Relaxed structures from a DFT study of interstitial H at the Σ5 (310)[001] symmetric tilt grain boundary in fluorite NiSi2

They can include metastable forms and reference structures, such as a clean host or a free molecule. Learned potentials proposed many of the starting structures, and made any amorphous part.

A periodic cell (HNi56Si112), relaxed in r2SCAN with the first 26 atoms held:
169
Lattice="5.3861 8.5162 0 -5.3861 8.5162 0 0 0 24.5604" pbc="T T T"
Ni -2.555 5.174 0.981
Ni 2.831 5.174 0.981
Si -3.897 9 1.099
Si 1.489 9.001 1.099
Si -1.43 9.138 1.162
Si 3.956 9.138 1.162
Ni 0.074 2.162 1.95
Ni 0.074 10.678 1.95
Ni -0.148 6.167 22.592
Ni -0.148 14.683 22.592
Si -3.992 10.443 22.722
Si 1.394 10.443 22.722
Si -1.388 10.543 22.737
Si 3.998 10.544 22.737
Si -1.474 4.523 23.595
Si -1.474 13.039 23.595
Si 1.407 4.787 23.678
Ni -2.56 8.873 23.684
Ni 2.826 8.874 23.684
Si 1.407 13.303 23.678
Ni -4.142 7.049 24.383
Si -1.248 7.027 24.362
Ni 1.244 7.049 24.383
Si 4.138 7.027 24.362
Si 0.133 2.947 24.469
Si 0.133 11.463 24.469
Si -3.948 6.65 2.031
Si 1.439 6.652 2.031
Si -1.297 6.665 2.14
Si 4.088 6.665 2.141
Si -1.288 3.997 2.63
Si 1.47 4 2.64
Si -1.287 12.512 2.632
Si 1.47 12.518 2.637
Ni -2.603 8.317 3.022
Ni 2.783 8.319 3.024
Ni 0.091 5.726 3.652
Si -3.968 10.023 3.689
Si -1.243 10.025 3.72
Si 1.418 10.024 3.69
Si 4.144 10.027 3.719
Ni 0.089 14.242 3.653
Ni -2.606 11.731 4.505
Ni 2.778 11.737 4.5
Si -3.974 7.424 4.587
Si -1.235 7.445 4.627
Si 1.411 7.424 4.588
Si 4.151 7.443 4.629
Si -1.266 4.889 5.324
Si 1.443 4.887 5.323
Si -1.269 13.405 5.325
Si 1.441 13.405 5.325
Ni 0.108 0.63 5.437
Ni 0.107 9.145 5.438
Si -1.266 2.332 6.201
Si 1.468 2.327 6.217
Si -1.265 10.845 6.21
Si 1.461 10.85 6.209
Ni -2.613 6.574 6.269
Ni 2.77 6.573 6.271
Ni 0.092 4.032 6.995
Ni 0.085 12.553 6.998
Si -3.947 8.283 7.118
Si -1.25 8.278 7.117
Si 1.434 8.28 7.122
Si 4.131 8.283 7.113
Si -1.252 5.698 7.917
Si 1.414 5.704 7.924
Ni -2.563 9.965 7.933
Ni 2.812 9.973 7.917
Si -1.257 14.216 7.925
Si 1.409 14.225 7.917
Si -1.243 3.182 8.71
Si 1.463 3.174 8.689
Si -1.235 11.696 8.729
Si 1.449 11.687 8.689
Ni 0.06 7.401 8.788
Ni 0.058 15.928 8.774
Ni -2.609 4.835 9.558
Ni 2.785 4.834 9.576
Si -3.952 9.109 9.604
Si 1.434 9.107 9.598
Si -1.289 9.136 9.818
Si 4.098 9.151 9.784
Ni 0.164 2.375 10.301
Ni 0.162 10.879 10.319
Si -1.386 6.613 10.45
Si 4.021 6.604 10.446
Si -3.991 6.509 10.467
Si 1.412 6.52 10.484
Si 1.482 4.012 11.33
Si 1.493 12.501 11.322
Si -1.39 3.766 11.374
Ni -2.817 8.188 11.411
Ni 2.615 8.203 11.386
Si -1.391 12.237 11.422
Si -4.165 10.015 12.095
Ni -1.152 9.956 12.144
Si 1.319 9.999 12.077
Ni 4.16 10.056 12.093
Si -0.136 5.595 12.196
Si -0.107 14.081 12.195
Si 4.04 8.126 13.35
Ni -2.83 11.827 13.264
Ni 2.604 11.9 13.261
Si 1.73 7.353 13.384
Si -1.478 8.012 13.397
H 2.572 6.092 13.493
Si -3.93 7.91 13.452
Ni -0.016 14.873 14.236
Ni -0.14 6.303 14.26
Si -1.429 10.38 14.33
Si 3.956 10.408 14.315
Si -4.089 10.362 14.44
Si 1.306 10.391 14.394
Si 1.261 4.481 14.935
Si 1.316 13.031 14.911
Si -1.471 13.054 14.902
Si -1.477 4.5 14.952
Ni 2.609 8.687 15.231
Ni -2.778 8.725 15.322
Ni -0.07 11.325 15.93
Ni -0.098 2.762 15.962
Si -4.126 7.008 16.013
Si -1.425 7.017 15.983
Si 1.23 7.02 15.976
Si 3.982 7.008 15.952
Ni -2.774 5.297 16.803
Ni 2.6 5.312 16.77
Si 3.961 9.577 16.849
Si -4.149 9.584 16.922
Si -1.395 9.627 16.866
Si 1.257 9.58 16.862
Si -1.435 3.629 17.616
Si 1.273 3.634 17.602
Si 1.268 12.148 17.613
Si -1.431 12.163 17.591
Ni -0.094 7.9 17.707
Ni -0.105 16.396 17.721
Si -1.45 6.196 18.492
Si 1.277 6.2 18.479
Ni -2.756 10.476 18.546
Ni 2.619 10.457 18.533
Si -1.465 14.703 18.485
Si 1.272 14.705 18.494
Ni -0.076 4.496 19.277
Ni -0.09 13.008 19.282
Si -4.122 8.763 19.386
Si -1.419 8.768 19.392
Si 1.262 8.761 19.384
Si 3.961 8.762 19.393
Si -1.403 2.819 20.186
Si 1.271 2.835 20.194
Ni -2.801 7.082 20.202
Ni 2.58 7.078 20.205
Si -1.404 11.338 20.201
Si 1.265 11.343 20.186
Si -1.44 5.362 20.967
Si 1.249 5.351 20.995
Si -1.444 13.878 20.97
Si 1.247 13.87 20.992
Ni -0.04 1.128 21.051
Ni -0.04 9.64 21.056
Ni -2.774 12.218 21.844
Ni 2.613 12.216 21.83
Si -1.418 7.943 21.877
Si 3.968 7.943 21.875
Si -4.077 7.908 22.083
Si 1.308 7.908 22.083

A periodic cell (HNi56Si112), relaxed in r2SCAN with the first 26 atoms held:
169
Lattice="5.3861 8.5162 0 -5.3861 8.5162 0 0 0 24.5604" pbc="T T T"
Ni -2.555 5.174 0.981
Ni 2.831 5.174 0.981
Si -3.897 9 1.099
Si 1.489 9.001 1.099
Si -1.43 9.138 1.162
Si 3.956 9.138 1.162
Ni 0.074 2.162 1.95
Ni 0.074 10.678 1.95
Ni -0.148 6.167 22.592
Ni -0.148 14.683 22.592
Si -3.992 10.443 22.722
Si 1.394 10.443 22.722
Si -1.388 10.543 22.737
Si 3.998 10.544 22.737
Si -1.474 4.523 23.595
Si -1.474 13.039 23.595
Si 1.407 4.787 23.678
Ni -2.56 8.873 23.684
Ni 2.826 8.874 23.684
Si 1.407 13.303 23.678
Ni -4.142 7.049 24.383
Si -1.248 7.027 24.362
Ni 1.244 7.049 24.383
Si 4.138 7.027 24.362
Si 0.133 2.947 24.469
Si 0.133 11.463 24.469
Si -3.955 6.642 2.033
Si 1.435 6.645 2.028
Si -1.299 6.662 2.138
Si 4.093 6.655 2.142
Si -1.295 3.988 2.633
Si 1.47 3.995 2.636
Si -1.294 12.504 2.632
Si 1.468 12.51 2.64
Ni -2.609 8.311 3.022
Ni 2.785 8.31 3.019
Ni 0.084 5.714 3.645
Si -3.976 10.012 3.69
Si -1.246 10.017 3.716
Si 1.413 10.01 3.688
Si 4.143 10.017 3.718
Ni 0.085 14.225 3.666
Ni -2.613 11.719 4.501
Ni 2.771 11.716 4.505
Si -3.981 7.412 4.586
Si -1.242 7.424 4.621
Si 1.405 7.409 4.576
Si 4.144 7.429 4.627
Si -1.271 4.869 5.315
Si 1.427 4.866 5.316
Si -1.273 13.378 5.337
Si 1.43 13.375 5.337
Ni 0.099 0.618 5.441
Ni 0.1 9.127 5.426
Si -1.286 2.307 6.213
Si -3.92 10.828 6.216
Si -1.275 10.821 6.203
Si 1.457 10.821 6.215
Ni -2.621 6.549 6.26
Ni 2.753 6.551 6.256
Ni 0.077 4.008 6.993
Ni 0.078 12.505 7.024
Si -3.953 8.258 7.108
Si -1.258 8.253 7.1
Si 1.417 8.253 7.111
Si 4.112 8.257 7.102
Si -1.27 5.668 7.913
Si 1.405 5.674 7.91
Ni -2.564 9.94 7.932
Ni 2.789 9.935 7.941
Si -1.27 14.184 7.896
Si 1.406 14.188 7.904
Si -1.245 3.144 8.716
Si 1.448 3.142 8.679
Si 1.431 11.641 8.725
Ni 0.043 15.887 8.746
Ni 0.041 7.374 8.771
Si -1.22 11.639 8.77
Ni 2.782 4.8 9.549
Ni -2.621 4.796 9.557
Si 1.427 9.041 9.615
Si -3.977 9.067 9.584
Si -1.32 9.112 9.796
Si 4.106 9.113 9.778
Ni 0.169 2.338 10.317
Si -4.02 6.474 10.437
Si -1.394 6.572 10.432
Si 4.034 6.552 10.422
Ni 0.205 10.809 10.446
Si 1.401 6.485 10.451
Si 1.452 4.01 11.317
Si -1.372 3.762 11.372
Ni -2.846 8.105 11.388
Ni 2.646 8.1 11.4
Si -1.455 12.298 11.379
Si 1.51 12.556 11.351
Ni -1.577 10.071 12.024
Si 1.771 10.114 12.024
H -0.016 10.213 12.001
Si -4.038 10.036 12.057
Ni 4.103 10.025 12.081
Si -0.113 5.606 12.19
Si -0.124 14.072 12.21
Ni -2.848 11.915 13.297
Ni 2.64 11.914 13.312
Si -3.968 7.911 13.442
Si 1.445 7.95 13.436
Si 3.928 8.043 13.403
Si -1.505 8.064 13.374
Ni -0.061 6.403 14.223
Ni -0.059 14.869 14.24
Si -1.444 10.39 14.287
Si 3.991 10.381 14.328
Si -4.104 10.378 14.41
Si 1.315 10.359 14.382
Si -1.427 4.555 14.939
Si 1.289 4.557 14.92
Si -1.46 13.047 14.923
Si 1.317 13.055 14.926
Ni -2.784 8.737 15.301
Ni 2.643 8.732 15.308
Ni -0.069 2.819 15.947
Ni -0.07 11.315 15.897
Si -4.129 7.023 16.001
Si -1.407 7.038 15.965
Si 1.265 7.033 15.988
Si 3.988 7.02 15.976
Ni -2.76 5.324 16.788
Ni 2.618 5.321 16.783
Si -4.135 9.614 16.91
Si -1.395 9.628 16.855
Si 1.255 9.612 16.891
Si 3.996 9.633 16.877
Si 1.29 3.649 17.612
Si -1.427 3.653 17.608
Si -1.421 12.162 17.583
Si 1.281 12.161 17.587
Ni -0.088 7.906 17.705
Ni -0.088 16.422 17.717
Si -1.446 6.211 18.494
Si 1.282 6.21 18.485
Ni -2.745 10.481 18.544
Ni 2.627 10.484 18.544
Si -1.451 14.724 18.491
Si 1.286 14.726 18.489
Ni -0.073 4.506 19.276
Ni -0.075 13.018 19.261
Si -4.111 8.774 19.388
Si -1.414 8.772 19.392
Si 1.27 8.773 19.384
Si 3.965 8.774 19.394
Si -1.398 2.833 20.195
Si 1.275 2.841 20.191
Ni -2.797 7.088 20.208
Ni 2.586 7.088 20.206
Si -1.393 11.347 20.195
Si 1.27 11.356 20.192
Ni -0.037 1.133 21.05
Si -1.439 5.366 20.969
Si 1.253 5.359 20.996
Si -1.438 13.881 20.963
Si 1.251 13.874 20.99
Ni -0.036 9.646 21.054
Ni -2.769 12.221 21.837
Ni 2.613 12.222 21.838
Si -1.413 7.947 21.878
Si 3.972 7.948 21.877
Si -4.076 7.91 22.084
Si 1.31 7.909 22.084

A periodic cell (HNi56Si112), relaxed in r2SCAN with the first 26 atoms held:
169
Lattice="5.3861 8.5162 0 -5.3861 8.5162 0 0 0 24.5604" pbc="T T T"
Ni -2.555 5.174 0.981
Ni 2.831 5.174 0.981
Si -3.897 9 1.099
Si 1.489 9.001 1.099
Si -1.43 9.138 1.162
Si 3.956 9.138 1.162
Ni 0.074 2.162 1.95
Ni 0.074 10.678 1.95
Ni -0.148 6.167 22.592
Ni -0.148 14.683 22.592
Si -3.992 10.443 22.722
Si 1.394 10.443 22.722
Si -1.388 10.543 22.737
Si 3.998 10.544 22.737
Si -1.474 4.523 23.595
Si -1.474 13.039 23.595
Si 1.407 4.787 23.678
Ni -2.56 8.873 23.684
Ni 2.826 8.874 23.684
Si 1.407 13.303 23.678
Ni -4.142 7.049 24.383
Si -1.248 7.027 24.362
Ni 1.244 7.049 24.383
Si 4.138 7.027 24.362
Si 0.133 2.947 24.469
Si 0.133 11.463 24.469
Si -3.954 6.644 2.028
Si 1.43 6.643 2.031
Si -1.298 6.659 2.14
Si 4.086 6.662 2.139
Si -1.295 3.987 2.631
Si 1.466 3.994 2.638
Si -1.296 12.504 2.631
Si 1.468 12.511 2.636
Ni -2.608 8.31 3.019
Ni 2.776 8.309 3.021
Ni 0.082 14.229 3.647
Ni 0.081 5.71 3.658
Si -3.977 10.01 3.69
Si -1.249 10.017 3.715
Si 1.407 10.009 3.69
Si 4.139 10.015 3.715
Ni -2.618 11.719 4.502
Ni 2.771 11.717 4.5
Si -3.983 7.408 4.579
Si -1.25 7.424 4.625
Si 1.4 7.41 4.583
Si 4.139 7.424 4.623
Si -1.275 4.864 5.331
Si 1.424 4.861 5.33
Si -1.277 13.386 5.318
Si 1.426 13.38 5.316
Ni 0.096 0.609 5.43
Ni 0.09 9.127 5.434
Si -1.282 2.304 6.204
Si 1.453 2.306 6.212
Si -1.286 10.823 6.205
Si 1.453 10.826 6.206
Ni -2.635 6.546 6.261
Ni 2.755 6.549 6.261
Ni 0.076 3.992 7.012
Ni 0.074 12.522 6.991
Si -1.272 8.249 7.103
Si -3.972 8.251 7.112
Si 1.418 8.252 7.109
Si 4.114 8.257 7.099
Si -1.274 5.665 7.906
Si 1.402 5.665 7.913
Ni -2.591 9.932 7.925
Ni 2.796 9.945 7.92
Si -1.278 14.179 7.909
Si 1.391 14.196 7.91
Si 1.425 3.118 8.722
Si -1.259 3.151 8.737
Si -1.249 11.653 8.712
Si 1.444 11.67 8.682
Ni 0.04 7.359 8.761
Ni 0.024 15.889 8.768
Ni -2.624 4.828 9.565
Ni 2.768 4.777 9.554
Si -4 9.084 9.582
Si 1.41 9.055 9.585
Si -1.276 9.114 9.758
Si 4.043 9.097 9.778
Ni 0.168 10.848 10.306
Ni 0.121 2.313 10.362
Si 1.373 6.428 10.45
Si -1.387 6.598 10.45
Si 3.982 6.553 10.436
Si -3.994 6.513 10.452
Si 1.452 12.516 11.315
Si -1.438 3.747 11.392
Si 1.486 3.935 11.365
Ni 2.532 8.092 11.39
Ni -2.819 8.222 11.382
Si -1.378 12.261 11.37
H -2.682 9.789 11.915
Ni -1.135 9.977 12.139
Si 1.348 10.013 12.057
Ni 3.934 9.988 12.062
Si 0.775 1.236 12.244
Si -0.137 5.55 12.196
Si -0.109 14.114 12.192
Ni 2.539 11.865 13.27
Ni -2.662 12.035 13.326
Si 1.435 7.885 13.441
Si -1.464 8.022 13.4
Si 3.905 8.007 13.36
Si -3.894 7.796 13.461
Ni -0.067 6.347 14.239
Ni -0.038 14.862 14.249
Si -1.406 10.416 14.322
Si 3.953 10.403 14.302
Si 1.295 10.355 14.413
Si -3.991 10.501 14.369
Si -1.46 4.525 14.912
Si 1.337 4.559 14.922
Si 1.305 13.033 14.928
Si -1.396 13.067 14.98
Ni 2.634 8.719 15.294
Ni -2.761 8.766 15.283
Ni -0.065 2.81 15.904
Si -1.402 7.043 15.972
Si 1.262 7.02 16
Si 3.999 7.026 15.976
Si -4.116 7.053 16.002
Ni -0.052 11.303 15.959
Ni -2.766 5.329 16.775
Ni 2.632 5.326 16.801
Si -4.136 9.619 16.875
Si -1.389 9.622 16.871
Si 1.27 9.597 16.909
Si 4.003 9.63 16.855
Si 1.283 3.65 17.596
Si -1.414 3.656 17.585
Si -1.418 12.162 17.607
Si 1.297 12.166 17.613
Ni -0.084 7.899 17.715
Ni -0.082 16.426 17.711
Si -1.447 6.205 18.491
Si 1.289 6.207 18.496
Ni -2.758 10.48 18.536
Ni 2.65 10.484 18.541
Si -1.442 14.731 18.502
Si 1.287 14.726 18.487
Ni -0.072 4.502 19.271
Ni -0.07 13.022 19.276
Si -4.111 8.776 19.385
Si -1.418 8.774 19.391
Si 1.278 8.777 19.386
Si 3.976 8.775 19.395
Si -1.389 2.83 20.198
Si 1.272 2.837 20.19
Ni -2.797 7.088 20.205
Ni 2.59 7.093 20.211
Si -1.396 11.349 20.193
Si 1.278 11.356 20.189
Si -1.437 5.365 20.965
Si 1.253 5.361 20.993
Ni -0.036 9.65 21.049
Si -1.438 13.883 20.968
Si 1.255 13.876 20.997
Ni -0.033 1.129 21.057
Ni -2.771 12.221 21.835
Ni 2.617 12.22 21.837
Si -1.412 7.949 21.876
Si 3.975 7.949 21.88
Si -4.074 7.908 22.084
Si 1.311 7.91 22.085

A periodic cell (HNi56Si112), relaxed in r2SCAN with the first 26 atoms held:
169
Lattice="5.3861 8.5162 0 -5.3861 8.5162 0 0 0 24.5604" pbc="T T T"
Ni -2.555 5.174 0.981
Ni 2.831 5.174 0.981
Si -3.897 9 1.099
Si 1.489 9.001 1.099
Si -1.43 9.138 1.162
Si 3.956 9.138 1.162
Ni 0.074 2.162 1.95
Ni 0.074 10.678 1.95
Ni -0.148 6.167 22.592
Ni -0.148 14.683 22.592
Si -3.992 10.443 22.722
Si 1.394 10.443 22.722
Si -1.388 10.543 22.737
Si 3.998 10.544 22.737
Si -1.474 4.523 23.595
Si -1.474 13.039 23.595
Si 1.407 4.787 23.678
Ni -2.56 8.873 23.684
Ni 2.826 8.874 23.684
Si 1.407 13.303 23.678
Ni -4.142 7.049 24.383
Si -1.248 7.027 24.362
Ni 1.244 7.049 24.383
Si 4.138 7.027 24.362
Si 0.133 2.947 24.469
Si 0.133 11.463 24.469
Si -3.955 6.645 2.03
Si 1.433 6.646 2.029
Si -1.3 6.662 2.138
Si 4.088 6.662 2.14
Si -1.295 3.989 2.631
Si 1.467 3.996 2.636
Si -1.294 12.506 2.631
Si 1.467 12.512 2.638
Ni -2.609 8.312 3.02
Ni 2.779 8.311 3.021
Ni 0.082 5.716 3.647
Si -3.977 10.013 3.688
Si -1.248 10.019 3.715
Si 1.41 10.012 3.689
Si 4.139 10.019 3.715
Ni 0.082 14.232 3.654
Ni -2.616 11.721 4.5
Ni 2.771 11.72 4.502
Si -3.983 7.414 4.583
Si -1.245 7.429 4.622
Si 1.4 7.412 4.58
Si 4.139 7.43 4.626
Si -1.275 4.873 5.319
Si 1.425 4.869 5.317
Si -1.278 13.388 5.324
Si 1.429 13.384 5.323
Ni 0.096 0.618 5.433
Ni 0.095 9.132 5.43
Si -1.283 2.311 6.207
Si 1.456 2.315 6.21
Si -1.28 10.827 6.202
Si 1.454 10.827 6.211
Ni -2.626 6.554 6.26
Ni 2.749 6.552 6.261
Ni 0.075 4.013 6.995
Ni 0.075 12.523 6.998
Si -3.963 8.26 7.108
Si -1.265 8.259 7.103
Si 1.415 8.259 7.113
Si 4.111 8.261 7.099
Si -1.272 5.676 7.912
Si 1.398 5.681 7.916
Ni -2.58 9.944 7.926
Ni 2.795 9.941 7.928
Si -1.275 14.187 7.901
Si 1.398 14.198 7.904
Si 1.441 3.146 8.685
Si -1.255 3.154 8.715
Si -1.232 11.656 8.733
Si 1.434 11.656 8.694
Ni 0.035 7.383 8.775
Ni 0.031 15.896 8.752
Ni -2.626 4.807 9.555
Ni 2.78 4.799 9.556
Si -3.989 9.081 9.583
Si 1.419 9.067 9.607
Si -1.322 9.125 9.79
Si 4.084 9.122 9.789
Ni 0.151 2.349 10.318
Si -4.034 6.468 10.438
Si -1.417 6.589 10.438
Si 4.015 6.563 10.43
Ni 0.181 10.845 10.363
Si 1.393 6.486 10.453
Si 1.464 4.005 11.311
Si 1.477 12.53 11.335
Si -1.404 3.754 11.383
Ni -2.897 8.126 11.393
Ni 2.61 8.119 11.398
Si -1.407 12.249 11.38
Si 1.518 10.069 12.042
Si -4.09 10.027 12.063
Ni -1.366 9.982 12.074
Ni 4.061 10.027 12.077
Si -0.128 5.592 12.183
Si -0.135 14.071 12.207
H -0.356 8.875 12.35
Ni -2.823 11.852 13.25
Ni 2.596 11.896 13.292
Si -3.995 7.916 13.441
Si 1.477 7.896 13.45
Si -1.526 7.985 13.355
Si 3.926 8.051 13.39
Ni -0.059 6.374 14.224
Ni -0.067 14.866 14.242
Si -1.429 10.414 14.326
Si 3.968 10.388 14.313
Si -4.09 10.36 14.409
Si 1.289 10.359 14.395
Si -1.438 4.533 14.928
Si 1.302 4.532 14.903
Si -1.458 13.037 14.918
Si 1.313 13.044 14.924
Ni -2.741 8.724 15.281
Ni 2.636 8.732 15.311
Ni -0.063 2.8 15.932
Ni -0.072 11.323 15.937
Si -4.113 7.015 15.991
Si -1.389 7.02 15.98
Si 1.262 7.027 15.996
Si 3.988 7.022 15.979
Ni -2.753 5.314 16.788
Ni 2.617 5.311 16.777
Si -4.12 9.601 16.898
Si -1.389 9.621 16.867
Si 1.259 9.607 16.901
Si 4.004 9.623 16.872
Si -1.417 3.643 17.601
Si 1.286 3.641 17.607
Si -1.426 12.163 17.603
Si 1.29 12.16 17.604
Ni -0.084 7.901 17.716
Ni -0.073 16.415 17.71
Si -1.444 6.204 18.498
Si 1.286 6.202 18.486
Ni -2.749 10.473 18.544
Ni 2.639 10.477 18.545
Si -1.443 14.719 18.485
Si 1.293 14.717 18.489
Ni -0.072 4.5 19.275
Ni -0.071 13.017 19.271
Si -4.11 8.768 19.392
Si -1.413 8.768 19.397
Si 1.275 8.77 19.389
Si 3.976 8.769 19.391
Si -1.394 2.83 20.199
Si 1.275 2.835 20.191
Ni -2.795 7.083 20.209
Ni 2.593 7.083 20.2
Si -1.393 11.345 20.195
Si 1.275 11.352 20.191
Si -1.436 5.361 20.968
Si 1.254 5.358 20.995
Si -1.435 13.879 20.966
Si 1.253 13.873 20.995
Ni -0.036 1.13 21.054
Ni -0.035 9.646 21.054
Ni -2.77 12.219 21.836
Ni 2.614 12.22 21.838
Si -1.412 7.947 21.879
Si 3.973 7.946 21.876
Si -4.074 7.908 22.084
Si 1.312 7.907 22.082

A periodic cell (HNi56Si112), relaxed in r2SCAN with the first 26 atoms held:
169
Lattice="5.3861 8.5162 0 -5.3861 8.5162 0 0 0 24.5604" pbc="T T T"
Ni -2.555 5.174 0.981
Ni 2.831 5.174 0.981
Si -3.897 9 1.099
Si 1.489 9.001 1.099
Si -1.43 9.138 1.162
Si 3.956 9.138 1.162
Ni 0.074 2.162 1.95
Ni 0.074 10.678 1.95
Ni -0.148 6.167 22.592
Ni -0.148 14.683 22.592
Si -3.992 10.443 22.722
Si 1.394 10.443 22.722
Si -1.388 10.543 22.737
Si 3.998 10.544 22.737
Si -1.474 4.523 23.595
Si -1.474 13.039 23.595
Si 1.407 4.787 23.678
Ni -2.56 8.873 23.684
Ni 2.826 8.874 23.684
Si 1.407 13.303 23.678
Ni -4.142 7.049 24.383
Si -1.248 7.027 24.362
Ni 1.244 7.049 24.383
Si 4.138 7.027 24.362
Si 0.133 2.947 24.469
Si 0.133 11.463 24.469
Si -3.954 6.644 2.028
Si 1.432 6.643 2.03
Si -1.296 6.658 2.139
Si 4.087 6.661 2.138
Si -1.294 3.988 2.631
Si 1.468 3.994 2.638
Si -1.295 12.504 2.631
Si 1.469 12.51 2.637
Ni -2.607 8.308 3.019
Ni 2.777 8.307 3.023
Ni 0.083 14.23 3.647
Ni 0.084 5.711 3.654
Si -3.975 10.008 3.688
Si -1.246 10.013 3.715
Si 1.409 10.008 3.69
Si 4.141 10.013 3.715
Ni -2.615 11.715 4.499
Ni 2.774 11.715 4.5
Si -3.981 7.407 4.58
Si -1.247 7.424 4.625
Si 1.404 7.406 4.586
Si 4.139 7.423 4.627
Si -1.273 4.865 5.326
Si 1.429 4.86 5.323
Si -1.276 13.384 5.316
Si 1.429 13.38 5.314
Ni 0.099 0.607 5.43
Ni 0.094 9.125 5.434
Si -1.277 2.302 6.203
Si 1.458 2.303 6.21
Si -1.281 10.82 6.202
Si 1.456 10.821 6.205
Ni -2.63 6.544 6.259
Ni 2.756 6.543 6.268
Ni 0.082 3.998 7.001
Ni 0.077 12.524 6.984
Si -3.966 8.249 7.113
Si -1.267 8.247 7.108
Si 1.417 8.248 7.114
Si 4.121 8.251 7.103
Si -1.267 5.666 7.905
Si 1.404 5.667 7.925
Ni -2.585 9.93 7.92
Ni 2.801 9.932 7.918
Si -1.272 14.178 7.915
Si 1.395 14.194 7.907
Si -1.254 3.145 8.717
Si 1.433 3.119 8.702
Si -1.237 11.649 8.703
Si 1.449 11.66 8.669
Ni 0.037 7.366 8.774
Ni 0.037 15.892 8.772
Ni -2.616 4.81 9.546
Ni 2.777 4.771 9.566
Si -3.963 9.081 9.603
Si 1.417 9.051 9.594
Si -1.308 9.123 9.809
Si 4.055 9.092 9.788
Ni 0.127 2.318 10.331
Ni 0.176 10.845 10.297
Si -3.983 6.494 10.446
Si -1.394 6.582 10.447
Si 3.997 6.551 10.443
Si 1.379 6.434 10.456
Si 1.493 3.919 11.341
Si 1.467 12.505 11.3
Si -1.427 3.731 11.381
Ni 2.546 8.093 11.401
Ni -2.817 8.18 11.398
Si -1.347 12.254 11.358
Ni -1.167 9.998 12.119
Si 1.328 10.007 12.055
Ni 4.017 9.97 12.071
Si -0.141 5.543 12.188
Si -4.454 9.796 12.153
Si -0.07 14.116 12.189
H 2.685 5.09 13.032
Ni 2.552 11.852 13.253
Ni -2.676 12.165 13.34
Si 1.432 7.888 13.44
Si 3.926 8.019 13.365
Si -1.475 8.073 13.376
Si -3.886 7.835 13.456
Ni -0.086 6.361 14.23
Si 3.953 10.394 14.301
Si -3.987 10.521 14.341
Si -1.423 10.452 14.298
Ni -0.012 14.873 14.251
Si 1.298 10.358 14.406
Si -1.466 4.529 14.907
Si 1.321 13.037 14.919
Si 1.276 4.564 14.982
Si -1.354 13.077 15.02
Ni 2.623 8.714 15.291
Ni -2.763 8.794 15.282
Ni -0.078 2.802 15.907
Si 1.254 7.023 15.993
Si 4 7.031 15.967
Si -4.107 7.069 16.004
Si -1.41 7.061 15.964
Ni -0.045 11.305 15.955
Ni -2.763 5.338 16.775
Ni 2.63 5.324 16.789
Si -4.141 9.623 16.878
Si -1.386 9.629 16.868
Si 1.267 9.599 16.906
Si 3.994 9.63 16.851
Si 1.278 3.645 17.598
Si -1.42 3.659 17.588
Si -1.414 12.161 17.608
Si 1.299 12.171 17.613
Ni -0.086 7.9 17.713
Ni -0.089 16.427 17.711
Si -1.446 6.207 18.491
Si 1.288 6.21 18.494
Ni -2.756 10.483 18.538
Ni 2.646 10.488 18.541
Si -1.446 14.732 18.5
Si 1.285 14.729 18.485
Ni -0.07 4.503 19.27
Ni -0.072 13.025 19.275
Si -4.113 8.778 19.383
Si -1.417 8.774 19.389
Si 1.276 8.778 19.385
Si 3.972 8.777 19.395
Si -1.39 2.832 20.197
Si 1.272 2.838 20.192
Ni -2.799 7.089 20.203
Ni 2.588 7.094 20.21
Si -1.396 11.35 20.195
Si 1.276 11.358 20.189
Si -1.437 5.366 20.963
Si 1.253 5.361 20.994
Ni -0.037 9.65 21.049
Si -1.439 13.884 20.968
Si 1.255 13.877 20.996
Ni -0.034 1.13 21.056
Ni -2.772 12.222 21.837
Ni 2.616 12.221 21.836
Si -1.412 7.949 21.876
Si 3.974 7.949 21.879
Si -4.075 7.909 22.084
Si 1.309 7.91 22.085
